Relaxed surfaces of GeScTe (P4/nmm)

Miller indices refer to the conventional cell with roughly a = 3.9 Å, c = 8.7 Å. A slab's termination, or an adsorbate's site, needn't be the most stable one. Unless it was free, the lattice is the bulk crystal's, which may come from another functional.

A (001) slab (4 Ge, 4 Sc and 4 Te atoms), relaxed in r2SCAN:
12
Lattice="3.8669 0 0 0 3.8669 0 0 0 30.4338" pbc="T T F"
Te 2.9 2.9 7.296
Sc 0.967 0.967 8.438
Ge 2.9 0.967 10.748
Ge 0.967 2.9 10.748
Sc 2.9 2.9 13.02
Te 0.967 0.967 14.053
Te 2.9 2.9 16.381
Sc 0.967 0.967 17.414
Ge 2.9 0.967 19.685
Ge 0.967 2.9 19.685
Sc 2.9 2.9 21.996
Te 0.967 0.967 23.137
